Relaxed structures: amorphous Sn6Te74S20

A learned potential made each cell by melting and quenching, and DFT then relaxed it at 0 K.

A cell of the glass, with its volume free (20 S, 6 Sn and 74 Te atoms), relaxed in r2SCAN+rVV10:
100
Lattice="15.0328 0 0 0 15.0328 0 0 0 15.0328" pbc="T T T"
Te 2.959 0.325 0.193
S 3.61 3.6 0.173
Sn 14.959 9.63 0.326
S 4.482 12.043 0.432
Te 9.927 5.565 0.605
S 9.948 11.067 1.065
Te 11.329 9.096 1.201
Sn 3.582 10.013 1.311
Te 5.934 4.765 1.437
Te 7.736 9.931 1.377
Te 8.164 13.99 1.54
Te 1.981 3.64 1.926
S 14.559 7.788 1.884
Te 12.577 2.485 2.132
Te 14.592 11.75 2.093
S 5.23 8.529 2.221
Te 9.775 2.183 2.635
Te 6.565 1.026 2.722
Te 3.226 13.92 2.66
Te 2.355 6.163 2.938
Te 8.122 6.188 2.934
S 5.391 3.44 3.304
S 2.412 10.279 3.408
Te 11.816 13.141 3.534
Te 7.282 11.397 3.692
Te 14.442 9.395 3.843
Te 11.643 9.056 3.923
S 13.738 14.448 4.088
Te 1.834 0.609 4.323
Te 9.271 4.166 4.465
Te 12.943 5.614 4.535
Sn 4.491 9.459 4.585
Te 13.38 2.871 4.737
Te 4.432 5.723 4.834
Te 9.929 14.6 4.928
S 6.873 9.511 5.189
Te 0.277 6.665 5.509
Te 0.216 12.994 5.547
Te 5.794 14.386 5.471
S 13.699 11.244 5.941
S 3.88 11.674 5.86
S 3.575 7.707 6.037
Te 3.646 1.406 6.308
Te 7.42 1.154 6.863
Te 9.576 10.505 6.88
Te 1.495 3.277 7.033
Te 10.194 7.215 7.111
Te 9.228 13.246 7.343
Te 11.567 1.678 7.435
Te 7.469 6.757 7.425
Te 1.837 10.526 7.527
Te 5.55 12.196 7.57
Te 13.65 7.39 7.783
Te 14.846 14.834 7.841
Te 3.16 5.084 8.301
Te 12.821 3.93 8.401
Te 7.915 4.202 8.454
Te 12.808 12.623 8.664
Te 4.202 9.997 9.097
Te 14.946 9.281 9.321
Te 1.998 13.656 9.371
Te 6.479 0.844 9.453
Te 10.53 10.739 9.465
Te 10.523 0.751 9.881
S 4.384 3.79 9.868
Te 10.425 7.849 9.864
Te 14.74 2.509 10.029
S 3.12 0.525 10.265
Te 7.047 13.353 10.383
Te 9.785 4.51 10.469
S 12.197 14.029 10.485
Te 0.99 5.462 10.608
Te 6.059 6.683 10.736
Te 6.914 9.451 10.784
Te 2.05 7.974 11.197
Te 3.292 11.52 11.45
Te 12.772 2.079 12.074
Te 1.801 1.462 12.204
Sn 3.38 4.066 12.246
Te 9.132 14.034 12.44
Sn 7.908 4.509 12.599
Te 14.913 13.984 12.614
S 5.8 3.075 12.734
Te 14.175 9.875 12.668
Te 11.666 11.029 12.718
Te 4.331 6.861 12.884
Te 5.614 10.593 12.936
Te 10.045 8.774 12.95
Te 12.478 6.971 13.163
S 11.176 4.971 13.472
Te 0.128 5.538 13.455
S 8.924 2.639 13.896
Te 14.598 2.917 14.101
Te 2.118 12.866 14.135
Te 6.903 14.235 14.113
S 8.081 6.381 14.301
Te 11.119 0.494 14.429
S 2.214 9.094 14.603
Te 13.256 13.848 14.867
Sn 6.766 2.156 14.965

A cell of the glass, with its volume free (20 S, 6 Sn and 74 Te atoms), relaxed in r2SCAN+rVV10:
100
Lattice="15.0508 0 0 0 15.0508 0 0 0 15.0508" pbc="T T T"
Te 9.655 4.202 0.014
Te 2.834 14.048 0.331
Te 13.521 3.244 0.62
Sn 9.608 14.166 0.827
Te 0.82 10.298 1.05
Sn 6.266 11.938 0.965
Te 11.518 10.7 1.113
Sn 13.319 13.736 1.137
Te 3.447 3.92 1.242
Te 9.063 8.656 1.742
S 0.067 0.48 1.797
Te 7.161 2.134 1.773
Te 4.728 8.107 2.272
S 8.072 12.949 2.283
S 11.326 14.794 2.357
Te 9.988 5.228 2.628
Te 7.075 6.663 2.636
S 4.811 11.765 2.882
Te 1.493 7.053 3.205
Te 12.808 9.172 3.285
Te 13.84 6.344 3.434
Te 1.579 11.578 3.436
Te 5.26 4.014 3.491
Te 4.671 14.786 3.519
Te 9.345 2.736 3.705
Te 0.032 3.764 4.138
Te 14.935 0.197 4.17
Te 14.212 12.583 4.338
Te 3.636 2.054 4.649
Te 10.326 8.515 4.568
Te 6.553 10.584 4.579
Te 12.677 2.633 4.952
Te 8.281 14.975 5.141
S 4.446 9.626 5.247
Te 3.186 13.541 5.486
Te 1.882 7.295 5.916
S 11.713 4.633 5.957
Te 10.5 13.384 6.042
Te 5.159 7.529 6.359
Te 7.748 8.587 6.356
Te 14.774 9.269 6.427
S 6.376 4.748 6.615
Te 7.036 12.612 7.083
Te 11.644 8.088 7.291
Te 14.991 3.178 7.365
Te 7.827 1.239 7.638
Te 4.418 3.728 7.619
Te 13.354 5.479 7.589
S 13.592 14.989 7.561
Te 11.184 0.523 7.67
Te 12.589 11.319 7.683
Te 8.456 3.924 7.818
S 1.758 11.894 7.813
Te 4.706 14.294 7.831
Te 1.972 0.371 8.532
S 6.108 10.81 8.478
S 13.603 13.366 8.775
Te 9.557 7.144 9.036
Sn 0.824 9.499 8.986
Sn 3.834 11.45 9.045
Te 3.27 5.739 9.059
S 3.164 9.107 9.476
Te 11.081 3.248 9.845
Te 9.096 10.486 9.827
S 14.855 7.41 9.986
Sn 1.065 13.084 10.046
Te 9.047 13.268 10.005
Te 14.851 3.319 10.153
S 6.297 1.998 10.256
Te 11.765 10.291 10.549
Te 2.256 2.136 10.671
S 14.948 10.951 10.711
Te 11.175 5.945 10.944
Te 5.247 15.043 11.048
S 3.265 12.537 11.145
Te 6.43 7.57 11.3
Te 4.284 5.803 11.625
Te 7.334 3.589 11.944
S 0.089 14.36 11.918
Te 9.729 2.21 12.058
Te 0.57 8.139 12.199
Te 5.522 10.067 12.212
Te 7.405 13.62 12.164
Te 12.763 13.343 12.412
Te 10.95 8.601 12.777
Te 1.851 3.915 13.473
Te 14.757 1.815 13.651
Te 8.12 6.092 13.728
Te 10.235 12.354 13.834
S 12.644 0.112 14.048
Te 0.134 6.096 13.976
Te 3.265 9.709 13.978
Te 12.175 5.165 14.178
Te 0.845 12.474 14.211
Te 13.204 9.306 14.285
S 4.972 13.284 14.406
Te 7.33 9.71 14.659
S 8.29 0.876 14.901
Te 4.759 1.983 14.903
Te 3.913 7.143 14.871

A cell of the glass, with its volume free (20 S, 6 Sn and 74 Te atoms), relaxed in r2SCAN+rVV10:
100
Lattice="15.0417 0 0 0 15.0417 0 0 0 15.0417" pbc="T T T"
Te 7.032 12.938 0.057
Te 13.217 13.326 0.078
Te 8.045 3.898 0.228
Te 10.08 6.773 0.227
Te 12.825 0.941 0.843
Te 4.753 1.575 0.871
S 2.654 6.556 0.906
S 6.153 8.277 0.904
Te 10.647 11.982 0.9
Te 1.875 14.176 0.919
Te 10.611 4.062 1.1
S 12.169 10.143 1.249
Te 0.537 11.791 1.433
Te 1.883 2.845 1.494
Te 3.207 10.547 1.561
Te 14.392 4.336 1.736
S 14.814 8.428 1.726
S 8.61 10.44 1.838
Te 2.02 8.196 2.559
Te 10.099 8.736 2.736
Te 6.086 14.819 2.666
Te 4.864 3.554 3.065
Te 14.11 0.829 3.29
Te 8.792 6.361 3.881
Te 5.421 10.329 3.951
Te 3.455 13.76 3.955
Te 14.828 5.66 4.121
Te 9.967 0.51 4.195
Te 10.98 3.361 4.248
Te 11.604 6.228 4.32
Te 8.62 12.519 4.349
Te 4.766 7.657 4.361
Te 6.608 1.861 4.485
Te 12.412 14.091 4.512
Te 13.683 9.348 4.878
Te 0.677 13.153 4.959
S 1.762 2.434 5.452
S 5.031 4.792 5.495
Te 1.284 10.094 5.601
Te 7.845 10.116 5.619
Te 14.937 3.768 6.164
Te 2.73 7.738 6.357
Te 7.723 6.897 6.482
Te 4.669 13.608 6.526
Te 12.551 11.076 6.718
Sn 3.52 3.491 6.779
Te 4.159 10.876 6.9
Te 8.815 0.735 7.004
Te 11.678 3.127 6.959
Te 8.025 13.088 6.982
Te 1.326 13.93 7.557
Te 13.898 0.268 7.922
S 9.554 3.894 7.946
S 4.336 1.564 7.983
S 13.718 6.862 7.979
Te 10.441 9.871 8.026
Te 9.878 6.361 8.07
S 5.778 7.9 8.462
S 2.59 4.871 8.554
Te 0.626 7.719 9.119
Sn 4.587 6.008 9.342
S 7.631 0.616 9.401
S 6.558 4.577 9.498
Te 12.929 5.013 9.463
Sn 5.924 2.267 9.686
Te 3.618 11.26 9.74
Te 0.076 2.066 9.753
S 7.555 10.275 9.76
Te 5.357 13.451 9.848
Te 15.025 10.272 9.894
Te 12.451 13.259 9.952
Te 10.779 2.229 10.184
Te 2.206 0.439 10.395
Te 11.309 9.177 10.569
Sn 5.532 9.117 10.768
Te 7.909 12.347 10.829
S 3.687 7.209 11.209
Te 14.558 5.922 11.708
Te 12.24 0.445 11.77
Te 10.905 11.588 11.856
S 5.11 1.757 11.952
Te 1.105 13.451 11.961
Te 7.263 7.25 12.337
Te 9.031 3.101 12.556
Te 10.91 5.894 12.566
Te 2.432 4.576 12.671
Te 14.713 10.215 12.696
S 4.981 10.39 12.83
Te 7.858 0.547 12.884
Te 5.141 3.879 13.22
Te 12.988 4.201 13.288
S 8.534 9 13.343
S 1.581 9.083 13.516
Te 10.306 14.525 13.594
Te 3.222 13.292 13.72
Te 1.197 2.37 13.887
Te 5.012 7.076 14.243
Te 12.156 8.467 14.311
Sn 6.729 10.276 14.532
Sn 0.415 7.047 14.616

A cell of the glass, with its volume free (20 S, 6 Sn and 74 Te atoms), relaxed in r2SCAN+rVV10:
100
Lattice="14.8983 0 0 0 14.8983 0 0 0 14.8983" pbc="T T T"
Sn 7.465 13.049 0.032
S 12.105 13.253 0.004
Te 14.546 7.034 0.091
Te 14.843 9.859 0.189
Te 1.129 12.831 0.59
Te 6.698 10.293 0.737
Te 4.255 0.837 0.922
Te 14.53 3.625 0.858
S 10.261 9.391 0.99
Te 7.724 5.314 1.053
Te 2.254 6.591 1.264
Te 4.02 10.84 1.274
S 9.513 12.812 1.619
Te 4.109 3.47 1.746
Te 10.62 5.701 1.8
Te 13.494 1.227 1.866
Te 6.646 0.106 2.089
Te 10.62 2.015 2.436
Te 6.149 7.151 2.525
Sn 8.921 10.592 2.815
Te 13.27 10.424 2.893
Te 0.079 12.684 3.144
Te 13.36 6.646 3.188
Te 3.179 9.213 3.369
Te 8.072 2.927 3.474
Te 10.975 14.252 3.639
Te 2.328 0.17 3.752
Te 0.939 5.323 3.801
Te 4.611 13.283 4.179
S 7.043 11.625 4.331
Te 8.109 7.992 4.382
Te 3.824 3.041 4.516
Te 14.428 1.961 4.553
Te 11.151 11.341 4.658
Te 9.478 4.955 4.867
S 5.756 4.411 5.293
Te 7.769 0.523 5.419
S 12.433 6.445 5.432
Te 3.343 11.219 5.508
Te 1.982 7.118 5.597
Te 12.548 0.175 5.963
Te 11.29 2.97 6.039
Te 0.082 9.647 6.159
Te 8.22 12.526 6.237
Te 10.338 8.619 6.579
Te 2.237 14.653 6.565
S 5.133 8.084 6.75
Te 14.152 12.288 6.785
Te 5.369 1.798 7.276
Sn 5.378 5.759 7.306
Sn 14.195 6.103 7.322
Te 0.835 1.97 7.363
Te 9.114 1.941 7.522
Te 8.131 9.683 7.713
Te 10.496 14.108 8.127
S 14.134 8.611 8.151
S 3.253 5.078 8.304
S 7.381 5.292 8.54
Te 3.405 8.676 8.548
Te 11.817 11.508 8.472
S 5.162 14.574 8.453
S 11.825 5.864 8.569
Te 4.659 11.056 9.038
Te 3.596 2.874 9.272
Te 1.415 13.078 9.295
Te 11.49 3.148 9.671
Te 9.153 11.177 9.949
Te 14.022 14.612 9.932
Te 7.029 14.419 9.971
Te 6.643 3.836 10.534
Te 12.471 6.969 10.579
S 0.81 3.661 10.688
Te 6.789 8.11 10.73
Te 1.006 9.275 10.664
Te 12.998 12.262 11.042
Te 11.13 0.73 11.087
Te 0.7 6.231 11.062
Te 9.692 8.961 11.596
Te 5.62 10.493 11.589
Te 3.527 6.158 11.664
S 3.37 0.767 11.754
Te 2.534 13.411 11.839
Te 8.685 5.179 11.981
S 0.177 2.387 12.119
Te 12.176 4.55 12.308
Sn 5.798 0.291 12.365
S 11.866 9.908 12.561
S 5.978 2.673 13.006
Te 2.123 10.004 13.068
S 8.731 11.781 13.106
S 8.372 0.005 13.346
Te 7.184 6.957 13.517
Te 14.055 13.702 13.557
Te 11.48 1.961 13.66
Te 8.539 2.41 13.699
S 5.215 13.258 13.76
Te 3.76 7.705 13.909
Te 1.603 2.663 14.106
Te 11.422 6.732 14.228
Sn 10.736 11.239 14.366

A cell of the glass, with its volume free (20 S, 6 Sn and 74 Te atoms), relaxed in r2SCAN+rVV10:
100
Lattice="15.0565 0 0 0 15.0565 0 0 0 15.0565" pbc="T T T"
Te 6.675 14.5 0.101
Te 8.784 3.262 0.227
S 12.206 10.83 0.176
Te 1.897 10.419 0.301
Te 10.176 7.394 0.421
S 11.103 2.238 0.626
Sn 9.529 10.794 0.737
Te 2.195 5.882 0.812
Te 1.019 13.144 0.807
S 0.754 3.942 1.248
S 10.662 0.37 1.298
Te 14.631 9.064 1.448
Te 14.663 0.702 1.557
Te 4.493 0.133 1.705
Te 4.339 2.891 1.884
Te 8.184 6.119 1.896
Te 4.829 11.866 1.957
Te 11.987 4.915 2.243
S 5.323 8.13 2.497
S 7.338 8.434 2.542
Te 11.933 7.774 2.626
S 2.676 11.011 2.654
Te 1.382 7.449 2.879
Te 12.581 14.216 2.895
Te 8.424 1.851 3.033
Te 9.728 12.758 3.121
Te 1.355 14.997 3.731
Te 14.041 4.003 3.823
Te 6.288 3.431 3.886
Te 7.537 14.288 3.921
Te 6.169 11.289 4.332
Te 14.767 12.784 4.291
Te 3.868 5.598 4.709
Te 4.55 8.955 4.716
Te 11.84 10.698 4.706
S 3.468 13.68 5.274
Te 4.715 0.722 5.419
Te 11.488 0.638 5.709
Te 2.045 3.706 5.654
Te 13.331 8.498 5.702
Te 10.746 5.876 5.758
S 0.489 9.375 5.768
Te 8.833 8.665 5.894
Te 12.41 3.499 6.092
Te 6.539 6.98 6.055
Te 10.83 12.803 6.684
Te 7.944 4.501 6.891
Te 7.36 0.251 6.957
S 3.21 10.572 7.009
Te 0.366 0.965 7.171
Te 0.343 5.297 7.33
Te 13.513 12.939 7.633
Sn 3.237 12.993 7.66
Te 5.433 3.71 7.836
Sn 0.87 10.282 8.052
Te 10.1 0.363 8.158
Te 2.651 6.699 8.211
Te 3.02 0.982 8.31
Te 10.799 6 8.514
Te 9.455 9.194 8.547
S 13.417 10.75 8.607
Te 7.771 11.491 8.615
Te 5.318 9.016 8.754
S 1.098 12.634 8.85
Te 13.364 7.206 9.088
Te 14.005 2.153 9.179
Te 6.209 1.454 9.28
S 5 12.898 9.413
Te 1.345 8.318 10.04
S 8.982 12.974 10.078
Te 13.144 14.798 10.364
Te 7.206 7.992 10.503
Te 4.177 10.935 10.505
Te 2.164 0.048 10.933
Te 2.901 4.682 10.926
Te 8.983 3.464 11.019
Te 5.753 4.355 11.027
Te 12.614 5.837 11.446
S 11.995 12.3 11.855
Te 9.305 0.965 12.138
S 5.202 7.852 12.09
Sn 9.499 11.66 12.084
S 10.205 9.328 12.174
Te 4.223 0.806 12.521
Te 12.027 1.2 12.518
Te 0.407 10.757 12.551
Te 0.246 2.552 12.655
S 6.942 10.978 12.758
Sn 12.524 10.015 12.914
Te 5.366 13.152 13.089
Te 9.959 4.907 13.247
Te 0.246 13.436 13.176
Te 2.855 3.464 13.432
Te 13.674 7.423 13.461
Te 5.863 4.357 13.828
Te 6.181 7.237 14.153
S 9.448 12.911 14.2
Sn 12.092 13.411 14.312
S 7.168 10.064 14.514
Te 14.023 4.043 14.682

A cell of the glass, with its volume free (20 S, 6 Sn and 74 Te atoms), relaxed in r2SCAN+rVV10:
100
Lattice="14.9314 0 0 0 14.9314 0 0 0 14.9314" pbc="T T T"
Te 6.895 4.598 0.214
Te 1.898 2.211 0.293
Te 11.759 12.264 0.27
Te 5.038 2.554 0.51
Te 12.285 1.919 0.819
Te 2.719 10.822 0.909
Te 13.936 9.572 1.09
Te 8.437 0.057 1.382
Te 11.079 6.79 1.444
Te 0.095 13.691 1.463
Te 13.747 3.922 2.095
Te 4.474 5.797 2.057
Te 5.331 8.468 2.271
Te 8.937 10.179 2.273
Te 8.478 7.395 2.438
Te 5.007 12.294 2.575
S 8.359 3.754 2.748
Te 2.608 0.437 2.822
Te 9.908 1.965 2.923
Te 0.539 11.096 2.883
Te 1.933 6.744 3.123
Te 11.264 12.384 3.054
Te 12.518 8.344 3.207
Te 5.906 2.397 3.459
Te 12.968 14.623 3.943
S 3.564 2.176 4.213
Te 7.276 13.156 4.182
Te 3.049 13 4.512
Te 3.698 8.819 4.607
Te 0.068 1.947 5.076
Te 8.433 10.285 5.092
Te 10.011 7.743 5.435
S 14.631 9.249 5.52
S 13.393 5.398 5.623
Te 1.878 5.453 5.574
Te 8.392 5.082 6.012
Te 10.409 12.347 6.057
Te 6.961 2.553 6.265
Te 4.531 5.986 6.277
Te 5.628 13.916 6.322
Te 0.856 14.596 6.536
Te 10.931 2.36 6.581
Te 12.057 14.723 6.638
S 14.364 10.894 6.657
Sn 13.536 7.452 6.883
Te 5.107 10.156 6.95
Sn 13.717 3.477 7.259
S 11.351 8.396 7.412
Te 4.745 3.524 7.55
S 6.778 8.571 7.633
Te 2.727 8.754 7.698
S 7.613 14.459 7.717
S 2.544 0.713 7.818
S 1.199 4.017 8.283
Te 1.262 11.089 8.449
Te 8.553 12.332 8.412
Te 9.165 5.496 8.688
S 0.142 7.594 8.712
S 13.759 1.468 8.85
S 12.824 4.897 9.286
Te 14.215 13.333 9.55
Te 4.337 13.403 9.493
Te 9.73 2.178 9.684
Sn 1.237 1.798 9.768
Te 5.555 0.958 10.004
Sn 0.312 5.49 10.163
Te 6.875 5.616 10.244
Te 6.309 8.399 10.156
Te 10.045 9.668 10.219
Te 10.699 14.512 10.269
Te 6.331 11.76 10.443
S 2.689 6.207 10.723
Sn 12.73 2.758 10.78
S 0.996 14.331 10.825
Te 12.758 9.859 10.94
Te 10.938 6.462 11.439
S 13.058 12.159 11.44
Te 3.569 2.192 11.467
Te 2.334 10.581 11.498
S 0.12 3.317 11.648
S 12.27 0.488 11.888
S 14.403 7.038 12.049
Sn 1.744 7.912 12.142
Te 8.932 2.756 12.369
Te 8.992 11.096 12.434
Te 11.289 4.165 13.042
Te 6.612 14.4 13.016
Te 5.125 5.654 13.163
Te 8.981 7.081 13.293
Te 6.05 8.248 13.297
Te 3.87 13.92 13.285
Te 4.579 11.133 13.437
Te 0.996 12.27 14.099
Te 14.633 0.839 14.268
Te 10.261 9.429 14.325
Te 10.299 14.602 14.323
S 2.263 7.74 14.492
Te 1.957 5.286 14.606
Te 14.064 5.516 14.691
Te 7.149 12.3 14.803
